Relaxed structures: Pm-3m PrHg(100) on Im-3m Cr(100)

5 cells of PrHg(100) on 8 of Cr(100), with [02-1] along [011]; the film is strained by −2.4% and −2.4% in the plane and +4.2% along its normal. The learned potential PET-MAD placed the film on the substrate, for up to three pairs of terminations. DFT then relaxed up to 6 Å on each side of the interface, with the rest of the substrate held and the rest of the film rigid, and the same atoms of each slab alone.

The interface (64 Cr, 20 Hg and 20 Pr atoms), relaxed in r2SCAN+rVV10:
104
Lattice="5.9016 5.9016 0 -5.9016 5.9016 0 0 0 40.32" pbc="T T F"
Cr -1.475 1.475 6.748
Cr 1.475 1.475 6.748
Cr -4.426 4.426 6.748
Cr -1.475 4.426 6.748
Cr 1.475 4.426 6.748
Cr 4.426 4.426 6.748
Cr -1.475 7.377 6.748
Cr 1.475 7.377 6.748
Cr 0 0 8.224
Cr -2.951 2.951 8.224
Cr 0 2.951 8.224
Cr 2.951 2.951 8.224
Cr -2.951 5.902 8.224
Cr 0 5.902 8.224
Cr 2.951 5.902 8.224
Cr 0 8.852 8.224
Cr -1.475 1.475 9.699
Cr 1.475 1.475 9.699
Cr -4.426 4.426 9.699
Cr -1.475 4.426 9.699
Cr 1.475 4.426 9.699
Cr 4.426 4.426 9.699
Cr -1.475 7.377 9.699
Cr 1.475 7.377 9.699
Cr 0 0 11.175
Cr -2.951 2.951 11.175
Cr 0 2.951 11.175
Cr 2.951 2.951 11.175
Cr -2.951 5.902 11.175
Cr 0 5.902 11.175
Cr 2.951 5.902 11.175
Cr 0 8.852 11.175
Cr 4.426 7.376 12.639
Cr 1.48 1.479 12.658
Cr -1.48 4.43 12.657
Cr 1.476 4.427 12.657
Cr -1.475 7.378 12.668
Cr 1.471 7.373 12.659
Cr -1.471 10.323 12.66
Cr 1.475 10.327 12.657
Cr -0.003 2.959 14.108
Cr 2.958 2.959 14.146
Cr -5.893 5.903 14.112
Cr -2.958 5.91 14.141
Cr -0.009 5.896 14.145
Cr 2.953 5.892 14.114
Cr 0.007 8.844 14.149
Cr 2.943 8.848 14.109
Cr 1.48 1.515 15.638
Cr -4.423 4.423 15.64
Cr -1.515 4.431 15.634
Cr 1.473 4.428 15.64
Cr 1.468 7.338 15.644
Cr 4.427 7.371 15.568
Cr -1.438 10.323 15.648
Cr -1.476 7.38 15.685
Cr 0.054 0.093 17.008
Cr -0.104 2.992 16.989
Cr 3.046 5.859 17.013
Cr 2.917 8.747 16.993
Cr 2.974 3.001 17.136
Cr -2.997 5.937 17.121
Cr -0.042 5.853 17.134
Cr 0.051 8.826 17.153
Pr 1.009 2.471 19.55
Pr -2.59 4.044 19.548
Pr 1.815 6.441 19.548
Pr -0.678 10.785 19.546
Pr -1.525 7.376 19.568
Hg 4.354 7.434 21.51
Hg 3.035 3.918 21.631
Hg -0.273 4.931 21.578
Hg -4.031 6.104 21.598
Hg 0.851 8.726 21.581
Pr -1.571 7.387 23.435
Pr 0.79 2.639 23.536
Pr -2.717 3.867 23.52
Pr 1.958 6.279 23.497
Pr -0.444 10.942 23.526
Hg 3.144 3.861 25.437
Hg -0.397 5.042 25.437
Hg -3.938 6.222 25.437
Hg 4.324 7.402 25.437
Hg 0.784 8.582 25.437
Pr 0.784 2.681 27.43
Pr -2.757 3.861 27.43
Pr 1.964 6.222 27.43
Pr -1.577 7.402 27.43
Pr -0.397 10.943 27.43
Hg 3.152 3.862 29.503
Hg -0.389 5.043 29.503
Hg -3.93 6.223 29.503
Hg 4.332 7.403 29.503
Hg 0.791 8.584 29.503
Pr 0.788 2.674 31.547
Pr -2.753 3.854 31.547
Pr 1.969 6.214 31.547
Pr -1.572 7.395 31.547
Pr -0.392 10.936 31.547
Hg 3.15 3.852 33.439
Hg -0.391 5.032 33.439
Hg -3.932 6.213 33.439
Hg 4.33 7.393 33.439
Hg 0.789 8.573 33.439

The strained slab of Pm-3m PrHg(100) alone (20 Hg and 20 Pr atoms), relaxed in r2SCAN+rVV10:
40
Lattice="5.9016 5.9016 0 -5.9016 5.9016 0 0 0 28" pbc="T T F"
Pr 0.77 2.684 7.365
Pr -2.769 3.863 7.371
Pr 1.951 6.226 7.361
Pr -1.584 7.399 7.363
Pr -0.402 10.938 7.368
Hg 3.133 3.863 9.112
Hg -0.405 5.045 9.13
Hg -3.947 6.229 9.122
Hg 4.313 7.398 9.117
Hg 0.772 8.58 9.134
Pr 0.771 2.682 11.125
Pr -2.768 3.863 11.124
Pr 1.955 6.22 11.126
Pr -1.591 7.407 11.125
Pr -0.408 10.947 11.124
Hg 3.133 3.863 13.052
Hg -0.408 5.044 13.052
Hg -3.949 6.224 13.052
Hg 4.313 7.404 13.052
Hg 0.772 8.585 13.052
Pr 0.772 2.683 15.044
Pr -2.769 3.863 15.044
Pr 1.953 6.224 15.044
Pr -1.588 7.404 15.044
Pr -0.408 10.945 15.044
Hg 3.141 3.865 17.117
Hg -0.4 5.045 17.117
Hg -3.941 6.225 17.117
Hg 4.321 7.405 17.117
Hg 0.78 8.586 17.117
Pr 0.777 2.676 19.161
Pr -2.764 3.856 19.161
Pr 1.958 6.217 19.161
Pr -1.583 7.397 19.161
Pr -0.403 10.938 19.161
Hg 3.138 3.854 21.053
Hg -0.403 5.034 21.053
Hg -3.943 6.215 21.053
Hg 4.319 7.395 21.053
Hg 0.778 8.575 21.053

The interface (64 Cr, 20 Hg and 20 Pr atoms), relaxed in r2SCAN+rVV10:
104
Lattice="5.9016 5.9016 0 -5.9016 5.9016 0 0 0 40.32" pbc="T T F"
Cr -1.475 1.475 7.012
Cr 1.475 1.475 7.012
Cr -4.426 4.426 7.012
Cr -1.475 4.426 7.012
Cr 1.475 4.426 7.012
Cr 4.426 4.426 7.012
Cr -1.475 7.377 7.012
Cr 1.475 7.377 7.012
Cr 0 0 8.488
Cr -2.951 2.951 8.488
Cr 0 2.951 8.488
Cr 2.951 2.951 8.488
Cr -2.951 5.902 8.488
Cr 0 5.902 8.488
Cr 2.951 5.902 8.488
Cr 0 8.852 8.488
Cr -1.475 1.475 9.963
Cr 1.475 1.475 9.963
Cr -4.426 4.426 9.963
Cr -1.475 4.426 9.963
Cr 1.475 4.426 9.963
Cr 4.426 4.426 9.963
Cr -1.475 7.377 9.963
Cr 1.475 7.377 9.963
Cr 0 0 11.438
Cr -2.951 2.951 11.438
Cr 0 2.951 11.438
Cr 2.951 2.951 11.438
Cr -2.951 5.902 11.438
Cr 0 5.902 11.438
Cr 2.951 5.902 11.438
Cr 0 8.852 11.438
Cr -1.475 1.477 12.918
Cr -4.427 4.426 12.915
Cr -1.474 4.426 12.913
Cr 1.477 4.426 12.911
Cr 4.426 4.426 12.916
Cr -4.425 7.376 12.924
Cr -1.476 7.376 12.927
Cr 1.475 7.378 12.919
Cr -0.003 0.005 14.396
Cr 0.005 2.949 14.391
Cr -2.949 5.9 14.391
Cr 0 5.903 14.395
Cr 2.95 5.909 14.384
Cr -2.949 8.849 14.399
Cr -0.004 8.848 14.388
Cr 2.95 8.85 14.396
Cr -1.475 1.489 15.897
Cr -1.468 4.412 15.867
Cr 1.484 4.432 15.857
Cr 4.421 4.435 15.874
Cr -4.421 7.371 15.912
Cr -1.474 7.369 15.921
Cr 1.478 7.376 15.901
Cr 1.469 10.324 15.863
Cr 0.036 2.989 17.333
Cr -2.936 5.815 17.308
Cr 2.933 5.929 17.322
Cr 0.034 8.859 17.292
Cr -2.956 2.972 17.4
Cr 2.933 3.023 17.364
Cr 0.051 5.821 17.364
Cr 5.857 5.886 17.357
Hg -1.362 7.35 19.081
Hg -4.298 7.175 19.261
Hg -1.287 2.082 19.513
Hg 3.952 4.744 19.516
Hg 1.11 10.096 19.458
Pr 1.718 7.133 20.2
Pr -2.151 4.873 20.875
Pr 1.303 3.765 21.006
Pr -0.054 0.214 21.707
Pr -1.174 8.497 21.833
Hg 1.564 9.517 22.98
Hg 0.217 6.021 23.074
Hg -1.281 2.756 23.224
Hg 3.252 5.107 23.224
Hg -3.612 7.354 23.367
Pr -0.053 0.289 25.238
Pr 1.128 3.83 25.238
Pr -2.413 5.011 25.238
Pr 2.308 7.371 25.238
Pr -1.233 8.552 25.238
Hg -1.233 2.65 27.231
Hg 3.488 5.011 27.231
Hg -0.053 6.191 27.231
Hg -3.594 7.371 27.231
Hg 1.128 9.732 27.231
Pr -0.053 0.287 29.268
Pr 1.127 3.828 29.268
Pr -2.414 5.009 29.268
Pr 2.307 7.369 29.268
Pr -1.234 8.55 29.268
Hg -1.23 2.645 31.409
Hg 3.491 5.006 31.409
Hg -0.05 6.186 31.409
Hg -3.591 7.366 31.409
Hg 1.131 9.727 31.409
Pr -0.051 0.28 33.325
Pr 1.13 3.821 33.325
Pr -2.411 5.002 33.325
Pr 2.31 7.362 33.325
Pr -1.231 8.542 33.325

The strained slab of Pm-3m PrHg(100) alone (20 Hg and 20 Pr atoms), relaxed in r2SCAN+rVV10:
40
Lattice="5.9016 5.9016 0 -5.9016 5.9016 0 0 0 28" pbc="T T F"
Hg -1.18 2.63 7.106
Hg 3.549 4.996 7.114
Hg -0.004 6.193 7.109
Hg -3.54 7.363 7.111
Hg 1.165 9.719 7.113
Pr 0.003 0.281 8.992
Pr 1.176 3.825 8.982
Pr -2.363 4.995 8.978
Pr 2.361 7.36 8.984
Pr -1.188 8.54 8.998
Hg -1.183 2.643 10.975
Hg 3.536 5.005 10.978
Hg -0.002 6.181 10.975
Hg -3.544 7.361 10.977
Hg 1.182 9.721 10.977
Pr -0.004 0.282 12.976
Pr 1.176 3.823 12.976
Pr -2.365 5.003 12.976
Pr 2.357 7.364 12.976
Pr -1.185 8.544 12.976
Hg -1.185 2.642 14.968
Hg 3.537 5.003 14.968
Hg -0.004 6.183 14.968
Hg -3.545 7.364 14.968
Hg 1.176 9.724 14.968
Pr -0.005 0.28 17.006
Pr 1.176 3.821 17.006
Pr -2.365 5.001 17.006
Pr 2.356 7.362 17.006
Pr -1.185 8.542 17.006
Hg -1.181 2.637 19.147
Hg 3.54 4.998 19.147
Hg -0.001 6.178 19.147
Hg -3.542 7.359 19.147
Hg 1.179 9.719 19.147
Pr -0.002 0.273 21.063
Pr 1.178 3.813 21.063
Pr -2.363 4.994 21.063
Pr 2.359 7.354 21.063
Pr -1.182 8.535 21.063
